Relaxed surfaces of Ta2Re2C2N (P63/mmc)

Miller indices refer to the conventional cell with roughly a = 2.9 Å, c = 21.2 Å. A slab's termination, or an adsorbate's site, needn't be the most stable one. Unless it was free, the lattice is the bulk crystal's, which may come from another functional.

A (10-10) slab with N beyond the crystal's formula (18 C, 10 N, 18 Re and 18 Ta atoms), relaxed in r2SCAN:
64
Lattice="2.9014 0 0 0 21.6479 0 0 0 25.7882" pbc="T T F"
N 1.451 5.35 7.574
Ta 1.451 14.82 7.562
C 1.451 8.403 7.695
Re 1.451 11.932 7.667
C 1.451 2.278 7.778
Ta 0 3.918 8.215
Ta 0 6.804 8.166
Re 0 9.658 8.333
C 0 13.27 8.298
N 0 16.113 8.281
Re 0 1.103 8.478
Ta 0 17.665 9.791
N 0 5.382 9.939
C 0 2.421 10.033
C 0 8.374 9.987
Re 0 11.939 10.001
Ta 0 14.761 9.987
Re 0 20.596 10.056
C 1.451 19.17 10.544
N 1.451 16.249 10.748
Ta 1.451 3.943 10.826
Ta 1.451 6.847 10.772
Re 1.451 9.7 10.813
C 1.451 13.237 10.834
Re 1.451 1.114 10.88
Ta 1.451 17.708 12.374
Re 1.451 20.536 12.447
N 1.451 5.391 12.498
C 1.451 8.39 12.473
Re 1.451 11.932 12.5
Ta 1.451 14.796 12.494
C 1.451 2.446 12.562
C 0 19.202 13.226
Re 0 1.112 13.341
Ta 0 6.851 13.294
Re 0 9.716 13.288
C 0 13.258 13.316
N 0 16.257 13.291
Ta 0 3.94 13.414
Re 0 20.534 14.908
N 0 5.399 15.041
C 0 8.411 14.954
Re 0 11.948 14.976
Ta 0 14.801 15.016
Ta 0 17.705 14.963
C 0 2.478 15.244
Re 1.451 1.052 15.733
Ta 1.451 6.887 15.801
Re 1.451 9.708 15.787
C 1.451 13.273 15.801
N 1.451 16.266 15.849
C 1.451 19.227 15.756
Ta 1.451 3.983 15.997
Re 1.451 20.545 17.31
N 1.451 5.535 17.507
C 1.451 8.378 17.49
Re 1.451 11.99 17.455
Ta 1.451 14.844 17.622
Ta 1.451 17.73 17.573
C 0 19.37 18.01
Re 0 9.716 18.121
C 0 13.245 18.093
Ta 0 6.828 18.226
N 0 16.298 18.214

A (10-10) slab (20 C, 10 N, 20 Re and 20 Ta atoms), relaxed in r2SCAN:
70
Lattice="2.9014 0 0 0 21.6479 0 0 0 25.7882" pbc="T T F"
Ta 1.451 14.732 7.443
Ta 1.451 17.74 7.443
N 1.451 5.412 7.5
C 1.451 2.375 7.662
C 1.451 8.449 7.662
Re 1.451 11.977 7.673
Re 1.451 20.495 7.673
Ta 0 3.973 8.114
Ta 0 6.851 8.114
Re 0 1.13 8.315
Re 0 9.694 8.315
C 0 13.3 8.334
N 0 16.236 8.257
C 0 19.172 8.334
N 0 5.412 9.86
C 0 2.417 9.96
C 0 8.407 9.96
Re 0 11.967 10.011
Ta 0 14.802 9.981
Ta 0 17.67 9.981
Re 0 20.505 10.011
Ta 1.451 3.954 10.72
Ta 1.451 6.87 10.72
Re 1.451 1.101 10.796
Re 1.451 9.723 10.796
C 1.451 13.271 10.848
N 1.451 16.236 10.829
C 1.451 19.201 10.848
C 1.451 2.426 12.446
N 1.451 5.412 12.409
C 1.451 8.397 12.446
Re 1.451 11.934 12.509
Ta 1.451 14.78 12.527
Ta 1.451 17.692 12.527
Re 1.451 20.538 12.509
Re 0 1.11 13.279
Ta 0 3.956 13.261
Ta 0 6.868 13.261
Re 0 9.714 13.279
C 0 13.25 13.342
C 0 19.221 13.342
N 0 16.236 13.38
C 0 2.447 14.94
C 0 8.377 14.94
N 0 5.412 14.959
Re 0 11.925 14.992
Re 0 20.547 14.992
Ta 0 14.778 15.068
Ta 0 17.694 15.068
Re 1.451 1.143 15.778
Ta 1.451 3.978 15.807
Ta 1.451 6.846 15.807
Re 1.451 9.681 15.778
C 1.451 13.241 15.828
C 1.451 19.231 15.828
N 1.451 16.236 15.928
C 1.451 2.476 17.455
N 1.451 5.412 17.531
C 1.451 8.348 17.455
Re 1.451 11.954 17.473
Re 1.451 20.518 17.473
Ta 1.451 14.796 17.674
Ta 1.451 17.675 17.674
Re 0 1.153 18.115
Re 0 9.671 18.115
C 0 13.199 18.126
C 0 19.272 18.126
Ta 0 3.908 18.345
Ta 0 6.916 18.345
N 0 16.236 18.288

A (10-10) slab with NRe2 beyond the crystal's formula (18 C, 10 N, 20 Re and 18 Ta atoms), relaxed in r2SCAN:
66
Lattice="2.9014 0 0 0 21.6479 0 0 0 28.3009" pbc="T T F"
Ta 1.451 17.543 7.672
Re 1.451 20.526 7.697
C 0 19.122 8.257
N 0 16.261 8.382
Re 0 0.846 8.468
C 0 2.287 9.913
Ta 0 14.758 9.921
N 0 5.359 9.989
Ta 0 17.673 10.074
Re 0 20.499 10.057
C 0 8.41 10.16
Re 0 11.97 10.199
Ta 1.451 3.918 10.593
Ta 1.451 6.805 10.595
Re 1.451 9.666 10.8
C 1.451 13.316 10.823
Re 1.451 1.056 10.853
N 1.451 16.204 10.864
C 1.451 19.182 10.883
N 1.451 5.401 12.339
C 1.451 2.432 12.42
C 1.451 8.4 12.455
Re 1.451 11.969 12.517
Ta 1.451 14.782 12.528
Re 1.451 20.51 12.538
Ta 1.451 17.665 12.582
Ta 0 3.956 13.187
Ta 0 6.864 13.207
Re 0 1.105 13.3
Re 0 9.718 13.273
C 0 13.271 13.368
N 0 16.219 13.412
C 0 19.209 13.378
C 0 2.439 14.923
N 0 5.429 14.889
C 0 8.376 14.933
Re 0 11.93 15.028
Re 0 20.543 15.001
Ta 0 14.783 15.093
Ta 0 17.692 15.113
Ta 1.451 3.983 15.719
Re 1.451 1.138 15.763
Ta 1.451 6.866 15.773
Re 1.451 9.679 15.784
C 1.451 13.248 15.846
C 1.451 19.216 15.881
N 1.451 16.246 15.962
C 1.451 2.466 17.418
N 1.451 5.444 17.437
Re 1.451 20.592 17.448
C 1.451 8.332 17.478
Re 1.451 11.982 17.501
Ta 1.451 14.843 17.705
Ta 1.451 17.73 17.708
Re 0 9.678 18.102
C 0 13.238 18.141
Re 0 1.148 18.244
Ta 0 3.975 18.226
N 0 16.289 18.312
Ta 0 6.889 18.38
C 0 19.361 18.388
Re 0 20.801 19.833
N 0 5.387 19.918
C 0 2.526 20.044
Re 1.451 1.122 20.604
Ta 1.451 4.104 20.629

A (10-10) slab (20 C, 10 N, 20 Re and 20 Ta atoms), relaxed in r2SCAN:
70
Lattice="2.9014 0 0 0 21.6479 0 0 0 28.3009" pbc="T T F"
N 1.451 5.412 7.633
C 1.451 2.326 7.795
C 1.451 8.498 7.795
Ta 0 3.97 8.253
Ta 0 6.854 8.253
Re 0 1.154 8.494
Re 0 9.67 8.494
Ta 0 14.723 9.844
Ta 0 17.749 9.844
N 0 5.412 9.996
C 0 2.454 10.055
C 0 8.37 10.055
Re 0 11.821 10.063
Re 0 20.65 10.063
C 1.451 13.241 10.593
N 1.451 16.236 10.623
C 1.451 19.231 10.593
Re 1.451 1.133 10.906
Ta 1.451 3.967 10.858
Ta 1.451 6.856 10.858
Re 1.451 9.691 10.906
Ta 1.451 14.779 12.336
Ta 1.451 17.693 12.336
Re 1.451 11.918 12.464
Re 1.451 20.554 12.464
C 1.451 2.453 12.573
N 1.451 5.412 12.565
C 1.451 8.371 12.573
C 0 13.257 13.229
N 0 16.236 13.18
C 0 19.215 13.229
Re 0 1.125 13.372
Ta 0 3.959 13.411
Ta 0 6.865 13.411
Re 0 9.699 13.372
Re 0 11.949 14.929
Ta 0 14.783 14.89
Ta 0 17.689 14.89
Re 0 20.523 14.929
C 0 2.433 15.072
N 0 5.412 15.121
C 0 8.391 15.072
C 1.451 13.277 15.728
N 1.451 16.236 15.736
C 1.451 19.195 15.728
Re 1.451 1.094 15.837
Re 1.451 9.73 15.837
Ta 1.451 3.955 15.965
Ta 1.451 6.869 15.965
Re 1.451 11.957 17.394
Ta 1.451 14.791 17.443
Ta 1.451 17.68 17.443
Re 1.451 20.515 17.394
C 1.451 2.417 17.707
N 1.451 5.412 17.678
C 1.451 8.407 17.707
Re 0 0.998 18.238
Re 0 9.826 18.238
C 0 13.278 18.246
C 0 19.193 18.246
N 0 16.236 18.304
Ta 0 3.899 18.457
Ta 0 6.925 18.457
Re 0 11.978 19.807
Re 0 20.493 19.807
Ta 0 14.794 20.048
Ta 0 17.678 20.048
C 1.451 13.15 20.506
C 1.451 19.322 20.506
N 1.451 16.236 20.668

A (10-10) slab with C2NRe2 beyond the crystal's formula (20 C, 10 N, 20 Re and 18 Ta atoms), relaxed in r2SCAN:
68
Lattice="2.9014 0 0 0 21.6479 0 0 0 25.7882" pbc="T T F"
N 1.451 5.405 7.543
Ta 1.451 14.822 7.577
C 1.451 2.373 7.7
C 1.451 8.449 7.679
Re 1.451 11.954 7.665
Re 1.451 20.568 7.668
Ta 0 6.85 8.146
Ta 0 3.969 8.164
Re 0 9.693 8.333
C 0 13.281 8.321
N 0 16.104 8.292
C 0 19.337 8.317
Re 0 1.135 8.381
Ta 0 17.694 9.756
N 0 5.413 9.906
C 0 2.444 10.012
C 0 8.395 9.977
Re 0 11.951 10.009
Ta 0 14.777 10.004
Re 0 20.553 10.019
Re 1.451 1.12 10.842
Ta 1.451 3.963 10.782
Ta 1.451 6.866 10.751
Re 1.451 9.712 10.811
C 1.451 13.245 10.845
N 1.451 16.271 10.753
C 1.451 19.184 10.767
Ta 1.451 17.698 12.423
C 1.451 2.444 12.502
N 1.451 5.399 12.466
C 1.451 8.392 12.464
Re 1.451 11.933 12.504
Ta 1.451 14.794 12.512
Re 1.451 20.533 12.489
Re 0 1.115 13.299
Ta 0 6.853 13.276
Re 0 9.715 13.284
C 0 13.256 13.325
N 0 16.249 13.322
C 0 19.204 13.286
Ta 0 3.95 13.365
C 0 8.402 14.943
Re 0 20.527 14.947
C 0 2.464 15.021
N 0 5.377 15.035
Re 0 11.936 14.977
Ta 0 14.782 15.037
Ta 0 17.685 15.006
Re 1.451 1.095 15.769
Ta 1.451 6.871 15.784
Re 1.451 9.697 15.779
C 1.451 13.253 15.811
C 1.451 19.204 15.776
N 1.451 16.235 15.882
Ta 1.451 3.954 16.032
Re 1.451 20.513 17.407
C 1.451 2.311 17.471
N 1.451 5.544 17.496
C 1.451 8.367 17.467
Re 1.451 11.955 17.455
Ta 1.451 14.798 17.643
Ta 1.451 17.679 17.624
Re 0 1.08 18.121
Re 0 9.694 18.123
C 0 13.199 18.109
C 0 19.274 18.088
Ta 0 6.826 18.211
N 0 16.243 18.246
